Relaxed structures from a DFT study of the reaction O-SiMe3* + Al2Me6 → O-Al2Me5* + SiMe4 (inhibitor's displacement; following O-H* + SiMe3(NMe2) → O-SiMe3* + HNMe2; the grafted Si is bonded to one O of the surface) on hydroxylated α-Al2O3(0001), with 15.3 bridging OH per nm²

They can include metastable forms and reference structures, such as a clean host or a free molecule. Learned potentials proposed many of the starting structures, and made any amorphous part.

A slab (Al51C5H35O84), relaxed in r2SCAN+rVV10 with the first 35 atoms held:
175
Lattice="12.5758 0 0 -6.2879 10.891 0 0 0 25" pbc="T T F"
Al 0.001 0 6
Al 8.085 1.556 6
Al 3.594 3.112 6
Al -0.897 4.668 6
Al 7.187 6.224 6
Al 2.696 7.78 6
Al -1.796 9.335 6
O 11.002 0.59 6.137
O 1.299 1.069 6.137
O 3.871 1.453 6.137
O 6.511 2.146 6.137
O 9.383 2.625 6.137
O -0.621 3.009 6.137
O 2.019 3.702 6.137
O 4.892 4.181 6.137
O 7.464 4.565 6.137
O -2.472 5.258 6.137
O 0.401 5.737 6.137
O 2.972 6.121 6.137
O 5.612 6.814 6.137
O -4.091 7.293 6.137
O -1.519 7.677 6.137
O 1.121 8.369 6.137
O 3.994 8.848 6.137
O 6.565 9.233 6.137
O -3.37 9.925 6.137
O -0.498 10.404 6.137
O 2.074 10.788 6.137
Al 5.39 1.038 7.002
Al 0.899 2.594 7.002
Al 8.984 4.149 7.002
Al 4.492 5.705 7.002
Al 0.001 7.261 7.002
Al -4.49 8.817 7.002
Al 3.594 10.373 7.002
Al 2.695 0.519 7.283
Al 10.78 2.072 7.28
Al 6.29 3.63 7.28
Al 1.799 5.189 7.281
Al -2.696 6.743 7.278
Al 5.39 8.299 7.282
Al 0.9 9.854 7.28
O 4.276 0.067 8.283
O 6.788 0.557 8.277
O 9.598 0.931 8.277
O -0.213 1.622 8.278
O 2.298 2.124 8.29
O 5.109 2.49 8.284
O 7.868 3.174 8.28
O 10.379 3.669 8.271
O 0.621 4.047 8.285
O 3.379 4.728 8.286
O 5.89 5.222 8.28
O 8.697 5.599 8.277
O -1.119 6.29 8.271
O 1.4 6.784 8.279
O 4.207 7.152 8.28
O 6.972 7.845 8.278
O -3.092 8.34 8.277
O -0.285 8.713 8.281
O 2.475 9.398 8.28
O 4.993 9.894 8.275
O -4.773 10.271 8.278
Al -0.906 4.666 9.135
Al 7.189 6.223 9.149
Al 0.001 0 9.15
Al 8.088 1.548 9.151
Al 3.604 3.11 9.158
Al 2.699 7.782 9.164
Al -1.8 9.336 9.155
Al 5.391 1.03 9.615
Al 0.9 2.597 9.617
Al 8.975 4.144 9.61
Al 4.496 5.704 9.609
Al -0.011 7.276 9.6
Al -4.492 8.818 9.612
Al 3.592 10.366 9.614
O -0.631 3.232 10.444
O 0.189 5.643 10.437
O 8.362 0.111 10.463
O 11.19 0.476 10.461
O 1.119 0.973 10.47
O 3.864 1.676 10.465
O 6.702 2.025 10.461
O 9.197 2.513 10.462
O 2.218 3.612 10.513
O 4.702 4.079 10.493
O 7.461 4.785 10.465
O -2.297 5.143 10.46
O 2.971 6.321 10.463
O 5.805 6.699 10.456
O 8.302 7.185 10.462
O -1.525 7.898 10.461
O 1.304 8.233 10.482
O 3.8 8.736 10.456
O 6.566 9.461 10.454
O -3.184 9.812 10.469
O -0.678 10.292 10.47
Al 1.736 5.229 11.318
Al 2.696 0.508 11.401
Al 10.779 2.065 11.382
Al 6.309 3.614 11.385
Al -2.694 6.739 11.391
Al 5.391 8.306 11.373
Al 0.912 9.836 11.395
Al 12.558 0.021 11.724
Al 8.067 1.563 11.726
Al 3.59 3.103 11.74
Al -0.937 4.675 11.697
Al 7.166 6.251 11.718
Al -1.809 9.348 11.727
Al 2.661 7.75 11.765
O 5.147 2.63 12.542
O 0.629 4.197 12.504
O 4.259 7.334 12.521
O 6.945 0.428 12.612
H 4.837 0.589 12.643
O 9.611 1.094 12.561
O -0.422 1.549 12.617
O 2.467 2.005 12.641
H 0.326 2.17 12.635
O 7.671 3.094 12.62
O -2.048 3.552 12.599
H 8.43 3.7 12.648
O 6.031 5.111 12.607
O 8.702 5.765 12.567
O -1.311 6.192 12.617
O 6.77 7.771 12.614
O -2.938 8.217 12.606
H 7.521 8.386 12.65
O -0.266 8.852 12.566
O 2.272 9.293 12.634
O 5.139 9.788 12.6
O -4.766 10.443 12.565
O -2.209 10.87 12.626
H 4.272 5.087 12.665
O 1.691 6.532 12.696
H -0.565 6.814 12.654
H 3.042 9.887 12.658
O 3.397 4.638 12.813
H -1.678 3.271 13.439
H 0.657 4.474 13.425
H 4.448 7.541 13.436
H 5.499 9.508 13.446
H 7.323 0.153 13.45
H 9.792 1.307 13.475
H 2.846 1.679 13.464
H 5.312 2.768 13.477
H 6.392 4.822 13.45
H 8.859 6.016 13.477
H -2.576 7.952 13.455
H -0.09 9.086 13.477
H -4.643 10.676 13.488
Al 2.529 5.735 14.042
H 1.752 3.422 14.767
H 0.849 1.094 14.902
H 4.644 1.791 15.168
C 1.539 4.403 15.221
H 4.734 6.597 15.177
H 3.504 7.863 15.192
H 4.461 3.553 15.317
C 3.657 6.78 15.29
H 2.233 0.069 15.35
H 0.467 4.444 15.437
C 1.513 0.81 15.725
C 4.339 2.599 15.844
H 2.052 4.546 16.179
H 3.425 6.54 16.332
H 0.892 0.296 16.466
Al 2.494 2.334 16.516
H 5.061 2.608 16.667
C 2.039 2.91 18.331
H 0.963 3.059 18.46
H 2.536 3.837 18.629
H 2.336 2.147 19.06

A slab (Al51C5H35O84), relaxed in r2SCAN+rVV10 with the first 35 atoms held:
175
Lattice="12.5758 0 0 -6.2879 10.891 0 0 0 25" pbc="T T F"
Al 0.001 0 6
Al 8.085 1.556 6
Al 3.594 3.112 6
Al -0.897 4.668 6
Al 7.187 6.224 6
Al 2.696 7.78 6
Al -1.796 9.335 6
O 11.002 0.59 6.137
O 1.299 1.069 6.137
O 3.871 1.453 6.137
O 6.511 2.146 6.137
O 9.383 2.625 6.137
O -0.621 3.009 6.137
O 2.019 3.702 6.137
O 4.892 4.181 6.137
O 7.464 4.565 6.137
O -2.472 5.258 6.137
O 0.401 5.737 6.137
O 2.972 6.121 6.137
O 5.612 6.814 6.137
O -4.091 7.293 6.137
O -1.519 7.677 6.137
O 1.121 8.369 6.137
O 3.994 8.848 6.137
O 6.565 9.233 6.137
O -3.37 9.925 6.137
O -0.498 10.404 6.137
O 2.074 10.788 6.137
Al 5.39 1.038 7.002
Al 0.899 2.594 7.002
Al 8.984 4.149 7.002
Al 4.492 5.705 7.002
Al 0.001 7.261 7.002
Al -4.49 8.817 7.002
Al 3.594 10.373 7.002
Al 2.695 0.519 7.284
Al 10.779 2.072 7.28
Al 6.29 3.63 7.281
Al 1.799 5.189 7.281
Al -2.696 6.743 7.278
Al 5.39 8.299 7.282
Al 0.9 9.854 7.28
O 4.275 0.068 8.283
O 6.788 0.556 8.276
O 9.598 0.93 8.277
O -0.212 1.622 8.278
O 2.298 2.124 8.29
O 5.109 2.49 8.284
O 7.869 3.175 8.28
O 10.379 3.669 8.271
O 0.621 4.047 8.284
O 3.379 4.728 8.287
O 5.89 5.222 8.28
O 8.697 5.599 8.276
O -1.119 6.29 8.271
O 1.4 6.784 8.279
O 4.207 7.152 8.28
O 6.971 7.845 8.278
O -3.093 8.34 8.276
O -0.285 8.713 8.281
O 2.476 9.398 8.28
O 4.993 9.893 8.275
O -4.773 10.271 8.278
Al -0.907 4.666 9.134
Al 7.189 6.223 9.15
Al 0.001 0 9.151
Al 8.087 1.548 9.151
Al 3.604 3.11 9.159
Al 2.699 7.782 9.164
Al -1.8 9.336 9.155
Al 5.39 1.031 9.615
Al 0.9 2.597 9.617
Al 8.974 4.143 9.609
Al 4.497 5.704 9.61
Al -0.012 7.277 9.599
Al -4.492 8.818 9.613
Al 3.592 10.365 9.614
O -0.632 3.232 10.442
O 0.187 5.643 10.435
O 8.361 0.111 10.463
O 11.191 0.476 10.459
O 1.119 0.973 10.471
O 3.863 1.677 10.465
O 6.703 2.025 10.46
O 9.197 2.513 10.461
O 2.218 3.614 10.514
O 4.702 4.08 10.496
O 7.461 4.785 10.465
O -2.298 5.143 10.459
O 2.971 6.321 10.463
O 5.805 6.699 10.457
O 8.302 7.185 10.461
O -1.526 7.898 10.46
O 1.305 8.232 10.481
O 3.801 8.735 10.457
O 6.566 9.461 10.456
O -3.185 9.813 10.469
O -0.678 10.292 10.469
Al 1.733 5.23 11.315
Al 2.697 0.51 11.402
Al 10.779 2.065 11.38
Al 6.31 3.614 11.384
Al -2.694 6.739 11.39
Al 5.391 8.306 11.376
Al 0.913 9.835 11.395
Al 12.559 0.021 11.724
Al 8.068 1.561 11.726
Al 3.591 3.105 11.743
Al -0.939 4.674 11.696
Al 7.167 6.251 11.719
Al -1.809 9.347 11.726
Al 2.662 7.749 11.765
O 5.151 2.627 12.537
O 0.627 4.196 12.502
O 4.26 7.335 12.523
O 6.944 0.427 12.61
H 4.839 0.588 12.639
O 9.612 1.092 12.559
O -0.422 1.552 12.612
O 2.467 2.006 12.642
H 0.325 2.174 12.629
O 7.671 3.092 12.62
O -2.05 3.551 12.598
H 8.432 3.698 12.649
O 6.033 5.11 12.609
O 8.702 5.765 12.566
O -1.312 6.192 12.616
O 6.77 7.771 12.615
O -2.939 8.217 12.606
O -0.266 8.851 12.565
O 2.271 9.292 12.633
O 5.139 9.789 12.601
O -4.766 10.445 12.569
O -2.208 10.871 12.624
H 4.279 5.082 12.678
O 1.69 6.528 12.693
H -0.566 6.815 12.651
H 7.522 8.386 12.652
H 3.041 9.886 12.658
O 3.403 4.636 12.825
H -1.681 3.271 13.439
H 0.652 4.476 13.423
H 6.397 4.819 13.449
H 4.446 7.543 13.439
H 7.319 0.154 13.451
H 9.8 1.298 13.474
H 2.848 1.693 13.468
H 5.325 2.737 13.473
H 8.864 6.014 13.476
H -2.576 7.952 13.454
H -0.088 9.081 13.477
H 5.495 9.516 13.45
H -4.643 10.682 13.491
Al 2.525 5.733 14.044
H 1.708 3.42 14.744
H 0.686 1.105 14.843
H 4.389 1.61 15.012
C 1.537 4.396 15.22
H 4.701 6.612 15.217
H 3.481 7.886 15.161
C 3.623 6.806 15.294
H 4.411 3.355 15.353
H 0.474 4.48 15.465
H -4.493 10.835 15.598
C 1.19 0.843 15.779
C 4.184 2.369 15.776
H 2.088 4.515 16.16
H 3.36 6.597 16.335
H 0.404 0.551 16.483
Al 2.341 2.279 16.499
H 4.912 2.202 16.577
C 2.035 2.912 18.327
H 0.987 3.166 18.514
H 2.633 3.79 18.587
H 2.298 2.131 19.049

A slab (Al51C5H35O84), relaxed in r2SCAN+rVV10 with the first 35 atoms held:
175
Lattice="12.5758 0 0 -6.2879 10.891 0 0 0 25" pbc="T T F"
Al 0.001 0 6
Al 8.085 1.556 6
Al 3.594 3.112 6
Al -0.897 4.668 6
Al 7.187 6.224 6
Al 2.696 7.78 6
Al -1.796 9.335 6
O 11.002 0.59 6.137
O 1.299 1.069 6.137
O 3.871 1.453 6.137
O 6.511 2.146 6.137
O 9.383 2.625 6.137
O -0.621 3.009 6.137
O 2.019 3.702 6.137
O 4.892 4.181 6.137
O 7.464 4.565 6.137
O -2.472 5.258 6.137
O 0.401 5.737 6.137
O 2.972 6.121 6.137
O 5.612 6.814 6.137
O -4.091 7.293 6.137
O -1.519 7.677 6.137
O 1.121 8.369 6.137
O 3.994 8.848 6.137
O 6.565 9.233 6.137
O -3.37 9.925 6.137
O -0.498 10.404 6.137
O 2.074 10.788 6.137
Al 5.39 1.038 7.002
Al 0.899 2.594 7.002
Al 8.984 4.149 7.002
Al 4.492 5.705 7.002
Al 0.001 7.261 7.002
Al -4.49 8.817 7.002
Al 3.594 10.373 7.002
Al 2.695 0.519 7.283
Al 10.779 2.072 7.28
Al 6.29 3.63 7.281
Al 1.799 5.189 7.281
Al -2.696 6.743 7.278
Al 5.39 8.299 7.282
Al 0.9 9.854 7.28
O 4.275 0.068 8.283
O 6.788 0.557 8.276
O 9.598 0.931 8.277
O -0.212 1.622 8.278
O 2.298 2.124 8.29
O 5.109 2.49 8.284
O 7.868 3.175 8.28
O 10.379 3.669 8.271
O 0.621 4.047 8.284
O 3.379 4.728 8.286
O 5.89 5.222 8.28
O 8.697 5.599 8.276
O -1.119 6.29 8.27
O 1.4 6.784 8.279
O 4.207 7.152 8.28
O 6.971 7.845 8.278
O -3.093 8.34 8.276
O -0.285 8.713 8.281
O 2.476 9.398 8.28
O 4.993 9.893 8.275
O -4.773 10.271 8.278
Al -0.907 4.666 9.134
Al 7.189 6.224 9.15
Al 0.001 0 9.151
Al 8.087 1.548 9.151
Al 3.604 3.11 9.158
Al 2.699 7.782 9.164
Al -1.8 9.336 9.155
Al 5.39 1.031 9.615
Al 0.9 2.597 9.617
Al 8.974 4.144 9.609
Al 4.497 5.704 9.61
Al -0.011 7.277 9.599
Al -4.492 8.818 9.612
Al 3.592 10.365 9.614
O -0.632 3.232 10.442
O 0.187 5.643 10.435
O 8.362 0.111 10.464
O 11.19 0.476 10.46
O 1.119 0.973 10.471
O 3.863 1.677 10.465
O 6.702 2.025 10.46
O 9.197 2.513 10.461
O 2.218 3.614 10.513
O 4.702 4.08 10.495
O 7.461 4.785 10.465
O -2.298 5.143 10.459
O 2.971 6.321 10.463
O 5.805 6.699 10.456
O 8.302 7.186 10.462
O -1.526 7.898 10.46
O 1.305 8.232 10.481
O 3.8 8.735 10.457
O 6.566 9.461 10.456
O -3.185 9.812 10.469
O -0.678 10.291 10.469
Al 1.734 5.23 11.316
Al 2.697 0.51 11.403
Al 10.779 2.065 11.38
Al 6.309 3.614 11.384
Al -2.694 6.739 11.39
Al 5.391 8.307 11.376
Al 0.913 9.835 11.395
Al 12.559 0.021 11.725
Al 8.068 1.561 11.726
Al 3.59 3.105 11.742
Al -0.939 4.674 11.696
Al 7.166 6.251 11.719
Al -1.809 9.348 11.726
Al 2.662 7.749 11.766
O 5.149 2.627 12.537
O 0.628 4.197 12.5
O 4.26 7.335 12.522
O 6.944 0.428 12.61
H 4.838 0.588 12.639
O 9.611 1.093 12.559
O -0.422 1.552 12.612
O 2.466 2.006 12.641
H 0.325 2.173 12.629
O 7.671 3.092 12.621
O -2.049 3.551 12.598
H 8.431 3.698 12.649
O 6.032 5.11 12.609
O 8.702 5.765 12.566
O -1.311 6.192 12.616
O 6.77 7.771 12.615
O -2.938 8.217 12.606
O -0.266 8.851 12.565
O 2.271 9.292 12.633
O 5.139 9.789 12.6
O -4.765 10.444 12.569
O -2.208 10.87 12.625
H 4.274 5.082 12.679
O 1.691 6.529 12.694
H -0.565 6.814 12.651
H 7.522 8.385 12.652
H 3.041 9.887 12.659
O 3.399 4.634 12.824
H -1.679 3.271 13.439
H 0.654 4.475 13.421
H 6.397 4.818 13.448
H 4.447 7.538 13.439
H 7.317 0.156 13.452
H 9.794 1.305 13.474
H 2.846 1.696 13.469
H 5.322 2.74 13.473
H 8.864 6.015 13.476
H -2.573 7.95 13.453
H -0.087 9.081 13.477
H 5.494 9.515 13.45
H -4.639 10.679 13.491
Al 2.522 5.731 14.045
H 0.694 1.102 14.84
H 1.668 3.428 14.768
H 4.382 1.606 15.042
C 1.508 4.417 15.223
H 4.722 6.588 15.188
H 3.503 7.864 15.183
H 4.363 3.361 15.318
C 3.646 6.781 15.293
H 0.442 4.517 15.446
H -4.521 10.827 15.636
C 1.173 0.847 15.791
C 4.164 2.387 15.78
H 2.037 4.532 16.175
H 3.405 6.553 16.335
H 0.368 0.578 16.481
Al 2.326 2.277 16.513
H 4.901 2.27 16.582
C 2.008 2.921 18.335
H 0.965 3.206 18.498
H 2.627 3.783 18.603
H 2.232 2.136 19.065

A slab (Al51C5H35O84), relaxed in r2SCAN+rVV10 with the first 35 atoms held:
175
Lattice="12.5758 0 0 -6.2879 10.891 0 0 0 25" pbc="T T F"
Al 0.001 0 6
Al 8.085 1.556 6
Al 3.594 3.112 6
Al -0.897 4.668 6
Al 7.187 6.224 6
Al 2.696 7.78 6
Al -1.796 9.335 6
O 11.002 0.59 6.137
O 1.299 1.069 6.137
O 3.871 1.453 6.137
O 6.511 2.146 6.137
O 9.383 2.625 6.137
O -0.621 3.009 6.137
O 2.019 3.702 6.137
O 4.892 4.181 6.137
O 7.464 4.565 6.137
O -2.472 5.258 6.137
O 0.401 5.737 6.137
O 2.972 6.121 6.137
O 5.612 6.814 6.137
O -4.091 7.293 6.137
O -1.519 7.677 6.137
O 1.121 8.369 6.137
O 3.994 8.848 6.137
O 6.565 9.233 6.137
O -3.37 9.925 6.137
O -0.498 10.404 6.137
O 2.074 10.788 6.137
Al 5.39 1.038 7.002
Al 0.899 2.594 7.002
Al 8.984 4.149 7.002
Al 4.492 5.705 7.002
Al 0.001 7.261 7.002
Al -4.49 8.817 7.002
Al 3.594 10.373 7.002
Al 2.694 0.521 7.28
Al 10.782 2.076 7.285
Al 6.289 3.631 7.28
Al 1.797 5.184 7.283
Al -2.694 6.74 7.281
Al 5.394 8.299 7.279
Al 0.898 9.855 7.277
O 4.274 0.067 8.271
O 6.793 0.558 8.278
O 9.595 0.928 8.286
O -0.218 1.624 8.283
O 2.295 2.118 8.279
O 5.105 2.488 8.28
O 7.87 3.174 8.281
O 10.384 3.669 8.283
O 0.615 4.048 8.283
O 3.379 4.733 8.279
O 5.892 5.223 8.274
O 8.701 5.597 8.278
O -1.111 6.289 8.285
O 1.396 6.787 8.279
O 4.21 7.157 8.277
O 6.972 7.844 8.277
O -3.092 8.336 8.272
O -0.28 8.712 8.279
O 2.478 9.4 8.277
O 4.991 9.894 8.283
O -4.777 10.268 8.275
Al 2.699 7.778 9.122
Al -1.799 9.336 9.132
Al 0.005 0.005 9.156
Al 8.084 1.556 9.152
Al 3.587 3.114 9.159
Al -0.893 4.668 9.162
Al 7.19 6.217 9.151
Al 5.379 1.051 9.603
Al 0.902 2.604 9.625
Al 8.985 4.145 9.616
Al 4.494 5.693 9.612
Al -0.001 7.257 9.618
Al -4.498 8.811 9.608
Al 3.598 10.373 9.615
O 2.955 6.328 10.441
O 5.81 6.694 10.446
O -3.194 9.817 10.448
O -0.695 10.308 10.44
O 8.369 0.09 10.489
O 11.185 0.475 10.476
O 1.106 0.963 10.466
O 3.861 1.675 10.458
O 6.705 2.018 10.468
O 9.202 2.507 10.47
O -0.616 3.237 10.478
O 2.198 3.599 10.486
O 4.713 4.067 10.464
O 7.466 4.776 10.466
O -2.285 5.143 10.47
O 0.219 5.643 10.489
O 8.303 7.179 10.457
O -1.52 7.903 10.459
O 1.312 8.28 10.479
O 3.798 8.743 10.474
O 6.562 9.455 10.461
Al 0.859 9.86 11.342
Al 2.683 0.519 11.387
Al 10.79 2.073 11.402
Al 6.293 3.616 11.397
Al -2.696 6.735 11.393
Al 5.414 8.292 11.381
Al 1.795 5.21 11.484
Al 2.714 7.722 11.647
Al 12.544 0.014 11.736
Al 8.085 1.566 11.728
Al 3.57 3.129 11.726
Al -0.916 4.691 11.735
Al 7.168 6.231 11.722
Al -1.843 9.351 11.685
O 4.27 7.293 12.478
O 6.979 0.402 12.597
H 4.789 0.629 12.611
O 9.615 1.089 12.586
O -0.419 1.54 12.634
O 2.439 1.994 12.603
O 5.117 2.628 12.558
O 7.662 3.075 12.636
O -2.044 3.554 12.615
O 0.612 4.252 12.623
O 3.184 4.633 12.632
O 6.043 5.098 12.607
O 8.708 5.763 12.57
O -1.33 6.217 12.632
H -0.574 6.825 12.65
O 6.778 7.76 12.614
O -2.962 8.229 12.572
H 7.541 8.363 12.646
O -0.289 8.927 12.56
O 5.128 9.764 12.621
O -4.774 10.431 12.565
O -2.221 10.869 12.603
H 0.343 2.143 12.673
H 8.409 3.695 12.672
H 3.922 5.259 12.681
O 1.619 6.717 12.692
O 2.294 9.149 12.849
H 3.083 9.724 12.931
H 4.45 7.343 13.417
H -0.304 9.396 13.397
H 5.524 9.449 13.438
H 7.287 0.213 13.485
H 9.776 1.375 13.485
H 2.785 1.737 13.46
H 5.288 2.827 13.479
H -1.654 3.286 13.451
H 0.776 4.611 13.497
H 6.405 4.829 13.454
H 8.873 6.011 13.48
H -2.682 8.013 13.464
H -4.609 10.653 13.482
Al 1.814 7.744 14.108
H 5.33 0.666 14.817
H -0.698 7.973 14.901
H -3.251 9.448 14.871
H 3.84 6.484 15.181
H 4.15 8.218 15.233
C 3.36 7.461 15.32
C 0.282 8.217 15.312
H 0.428 9.303 15.435
C 5.497 0.591 15.897
H -3.168 7.978 15.86
C -3.07 9.069 15.881
H 6.539 0.862 16.098
H 0.425 7.734 16.279
H 4.887 1.38 16.356
H 3.049 7.492 16.369
H -3.898 9.429 16.504
Al -1.356 9.722 16.604
C -0.796 9.186 18.402
H -0.993 8.129 18.603
H 0.27 9.356 18.579
H -1.333 9.754 19.169
